Relaxed point defects in Li2HfBr6 (R-3)

Each is one defect in a periodic cell, named by the atoms that it adds and removes. Nearby atoms may have rearranged, and its site needn't be the most stable one. Unless it was free, the lattice is the bulk crystal's, which may come from another functional.

Se in place of one Br atom (Br35Hf6Li12Se, charge -1), loosely relaxed in r2SCAN+rVV10:
54
Lattice="3.319 9.5811 -6.2215 9.9569 1.9162 6.2215 9.9569 -1.9162 -6.2215" pbc="T T T"
Br 12.193 5.779 -10.917
Br 11.148 3.83 -7.704
Br 7.696 5.679 -7.714
Br 14.347 5.669 -7.714
Br 11.01 7.729 -7.722
Br 17.657 7.733 -7.704
Li 6.504 7.696 -6.274
Hf 6.638 3.824 -6.213
Hf 13.264 3.824 -6.213
Li 9.933 5.742 -6.23
Li 16.588 5.759 -6.209
Li 13.275 7.677 -6.246
Li 19.988 7.707 -6.207
Hf 9.951 9.576 -6.225
Li 9.92 1.747 -6.146
Hf 9.87 -1.752 -6.044
Br 5.558 1.999 -4.713
Br 12.235 2.011 -4.685
Br 8.764 3.836 -4.722
Br 15.408 3.838 -4.713
Br 5.588 5.664 -4.697
Br 12.214 5.686 -4.719
Br 18.852 5.676 -4.712
Br 8.878 7.742 -4.729
Br 15.51 7.742 -4.72
Br 5.497 9.548 -4.69
Br 12.085 9.566 -4.718
Br 18.699 9.551 -4.688
Se 8.908 -0.064 -4.63
Br 4.522 0.022 -1.513
Br 11.16 0.007 -1.488
Br 17.777 0.001 -1.487
Br 1.096 1.843 -1.485
Br 14.354 1.833 -1.478
Br 7.709 1.851 -1.482
Br 4.378 3.901 -1.486
Br 11.014 3.896 -1.497
Br 17.64 3.92 -1.514
Br 7.823 5.751 -1.491
Br 14.457 5.766 -1.486
Br 11.012 7.58 -1.512
Br 14.321 9.664 -1.468
Hf 13.287 0.004 0.013
Li 3.254 1.865 0.043
Li 9.955 1.903 0.009
Li 6.632 3.822 0.011
Li 13.3 3.83 0.001
Hf 9.966 5.754 0.01
Li 13.32 7.802 -0.028
Li 16.782 1.853 0.096
Br 5.58 1.843 1.51
Br 12.215 1.845 1.508
Br 8.885 3.905 1.51
Br 12.086 5.739 1.504

Se in place of one Br atom (Br35Hf6Li12Se, charge +1), loosely relaxed in r2SCAN+rVV10:
54
Lattice="3.319 9.5811 -6.2215 9.9569 1.9162 6.2215 9.9569 -1.9162 -6.2215" pbc="T T T"
Hf 13.23 7.408 -12.177
Br 12.183 5.575 -10.78
Br 11.243 8.14 -8.471
Br 11.143 3.861 -7.715
Br 14.388 5.665 -7.745
Br 17.675 7.717 -7.727
Br 10.707 0.014 -7.159
Li 6.643 7.594 -6.319
Li 13.476 7.682 -6.32
Hf 13.301 3.882 -6.178
Li 9.88 5.513 -6.216
Li 16.628 5.781 -6.2
Li 19.841 7.58 -6.207
Li 9.973 2.245 -6.132
Br 9.088 7.732 -5.139
Br 12.086 9.585 -4.992
Br 12.196 5.818 -4.825
Br 5.526 1.981 -4.669
Br 8.735 3.853 -4.653
Br 15.418 3.877 -4.679
Br 18.841 5.643 -4.67
Br 5.58 5.652 -4.711
Br 15.506 7.74 -4.725
Br 5.546 9.383 -4.657
Br 18.682 9.487 -4.658
Br 12.208 2.126 -4.585
Se 8.822 -0.329 -4.238
Br 11.229 0.049 -1.559
Br 4.454 0.144 -1.591
Br 7.68 2.082 -1.601
Br 14.431 1.829 -1.458
Br 11.029 3.918 -1.515
Br 14.445 5.705 -1.511
Br 7.838 5.821 -1.508
Br 17.654 7.501 -1.547
Br 11.041 7.572 -1.478
Br 14.309 9.626 -1.461
Br 17.668 3.815 -1.371
Br 4.305 3.896 -1.441
Br 17.794 -0.117 -1.325
Hf 6.586 0.295 -0.154
Hf 13.3 -0.001 0.001
Li 10.035 1.979 -0.032
Li 13.263 3.79 0.008
Li 6.643 4.014 -0.015
Hf 9.959 5.737 0.026
Hf 16.542 5.702 0.014
Li 13.281 7.521 0.009
Li 16.603 1.823 0.188
Li 3.195 1.96 0.177
Br 12.204 1.834 1.511
Br 5.596 1.881 1.525
Br 8.869 3.882 1.51
Br 12.074 5.668 1.55

Se in place of one Br atom (Br35Hf6Li12Se, charge +3), relaxed in r2SCAN+rVV10:
54
Lattice="3.319 9.5811 -6.2215 9.9569 1.9162 6.2215 9.9569 -1.9162 -6.2215" pbc="T T T"
Br 12.216 5.956 -10.886
Br 11.187 3.898 -7.722
Br 14.41 5.683 -7.702
Br 17.729 7.772 -7.697
Br 7.816 5.624 -7.618
Br 11.037 7.703 -7.632
Hf 13.313 3.834 -6.274
Li 16.73 5.768 -6.261
Hf 16.423 9.525 -6.3
Li 10.222 2.125 -6.151
Li 19.93 7.473 -6.222
Li 13.227 7.583 -6.112
Li 6.892 7.681 -6.07
Hf 10.012 9.569 -6.112
Hf 6.799 3.929 -6.026
Li 10.126 5.818 -6.029
Br 15.563 3.811 -4.825
Br 12.287 1.985 -4.711
Br 18.873 9.686 -4.72
Br 5.764 1.816 -4.608
Br 8.886 3.761 -4.565
Br 5.615 5.606 -4.56
Br 12.359 5.62 -4.613
Br 18.918 5.681 -4.647
Br 8.96 7.718 -4.575
Br 15.717 7.714 -4.633
Br 5.43 9.547 -4.634
Br 12.132 9.55 -4.595
Li 15.555 3.558 -2.417
Br 14.035 1.802 -1.615
Br 14.471 9.45 -1.558
Br 11.016 -0.119 -1.475
Br 4.417 3.866 -1.502
Br 7.907 5.762 -1.482
Br 4.531 -0.035 -1.395
Br 17.837 0.034 -1.425
Br 7.763 1.781 -1.45
Br 11.014 3.854 -1.433
Br 17.856 3.862 -1.351
Br 14.604 5.638 -1.351
Br 11.157 7.537 -1.404
Br 0.992 1.836 -1.299
Li 6.736 3.75 -0.052
Hf 13.535 11.193 -0.114
Li 3.455 1.944 0.057
Li 9.911 1.917 0.126
Li 13.115 3.745 0.109
Hf 9.98 5.697 0.069
Li 13.177 7.501 0.237
Se 16.899 1.789 0.305
Br 12.249 1.761 1.572
Br 5.629 1.858 1.574
Br 8.894 3.893 1.594
Br 12.118 5.64 1.63

Se in place of one Br atom (Br35Hf6Li12Se, atomic moments summing to 0.6 μB), loosely relaxed in r2SCAN+rVV10:
54
Lattice="3.319 9.5811 -6.2215 9.9569 1.9162 6.2215 9.9569 -1.9162 -6.2215" pbc="T T T"
Hf 13.241 7.612 -12.379
Br 12.166 5.817 -10.87
Br 11.024 7.799 -7.795
Br 11.17 3.89 -7.731
Br 7.708 5.638 -7.706
Br 14.367 5.668 -7.718
Br 17.641 7.734 -7.724
Li 6.617 7.652 -6.27
Li 13.282 7.693 -6.267
Li 10.001 2.122 -6.24
Hf 6.629 3.814 -6.171
Hf 13.291 3.852 -6.202
Li 9.957 5.769 -6.242
Li 16.603 5.763 -6.201
Li 19.891 7.65 -6.233
Br 8.914 7.743 -4.769
Br 12.083 9.574 -4.755
Br 5.562 1.992 -4.679
Br 12.189 2.039 -4.688
Br 8.775 3.837 -4.682
Br 15.404 3.834 -4.699
Br 5.583 5.665 -4.689
Br 12.219 5.719 -4.743
Br 18.848 5.672 -4.698
Br 15.514 7.743 -4.721
Br 5.489 9.487 -4.729
Br 18.707 9.542 -4.702
Se 8.865 -0.151 -4.629
Br 17.79 -0.089 -1.513
Br 4.496 0.043 -1.515
Br 11.165 0.029 -1.511
Br 14.368 1.837 -1.474
Br 7.703 1.895 -1.496
Br 4.349 3.897 -1.467
Br 11.023 3.91 -1.479
Br 14.483 5.732 -1.479
Br 7.836 5.767 -1.482
Br 11.031 7.579 -1.477
Br 14.335 9.602 -1.497
Br 17.679 3.869 -1.416
Br 0.954 1.903 -1.346
Hf 6.631 0.035 -0.027
Hf 13.273 0.001 0.006
Li 16.656 1.811 0.039
Li 9.961 1.927 0.013
Li 6.634 3.842 0.013
Li 13.288 3.823 0.022
Hf 9.958 5.746 0.025
Li 13.296 7.656 0.005
Li 3.29 1.89 0.078
Br 5.578 1.849 1.512
Br 12.215 1.844 1.521
Br 8.888 3.908 1.525
Br 12.082 5.739 1.529

Se in place of one Br atom (Br35Hf6Li12Se, charge +2, atomic moments summing to 0.7 μB), loosely relaxed in r2SCAN+rVV10:
54
Lattice="3.319 9.5811 -6.2215 9.9569 1.9162 6.2215 9.9569 -1.9162 -6.2215" pbc="T T T"
Br 15.163 7.749 -10.875
Br 11.174 3.909 -7.697
Br 14.418 5.691 -7.681
Br 11.025 7.698 -7.685
Br 17.715 7.741 -7.721
Br 7.769 5.659 -7.546
Li 16.748 5.751 -6.25
Li 19.986 7.403 -6.342
Hf 16.526 9.548 -6.28
Hf 13.291 3.843 -6.247
Li 13.244 7.58 -6.185
Hf 9.975 9.566 -6.178
Li 10.166 2.162 -6.114
Li 10.012 5.824 -6.065
Li 6.709 7.707 -6.095
Hf 6.718 3.904 -5.907
Br 15.551 3.812 -4.806
Br 12.264 2.014 -4.66
Br 18.922 5.643 -4.679
Br 22.127 7.69 -4.684
Br 12.153 9.497 -4.713
Br 19.064 9.53 -4.688
Br 12.342 5.664 -4.629
Br 5.59 5.764 -4.561
Br 15.797 7.745 -4.619
Br 8.916 7.767 -4.608
Br 5.571 2.1 -4.512
Br 8.877 3.831 -4.509
Li 15.677 3.666 -2.383
Br 11.123 -0.052 -1.464
Br 7.764 1.784 -1.485
Br 14.321 1.797 -1.492
Br 4.374 3.882 -1.475
Br 7.904 5.719 -1.469
Br 11.157 7.43 -1.477
Br 14.407 9.544 -1.487
Br 4.485 -0.018 -1.426
Br 11.093 3.792 -1.393
Br 14.594 5.704 -1.382
Br 0.845 1.879 -1.31
Br 17.862 3.961 -1.27
Li 6.723 3.741 -0.061
Hf 13.216 11.281 -0.105
Li 3.326 1.899 0.077
Li 9.95 1.901 0.118
Hf 10.009 5.653 0.066
Li 13.294 3.809 0.186
Li 13.24 7.56 0.164
Se 17.367 1.414 0.513
Br 5.602 1.86 1.515
Br 12.352 1.761 1.592
Br 8.901 3.847 1.583
Br 12.114 5.68 1.632
Br 7.871 1.582 4.443
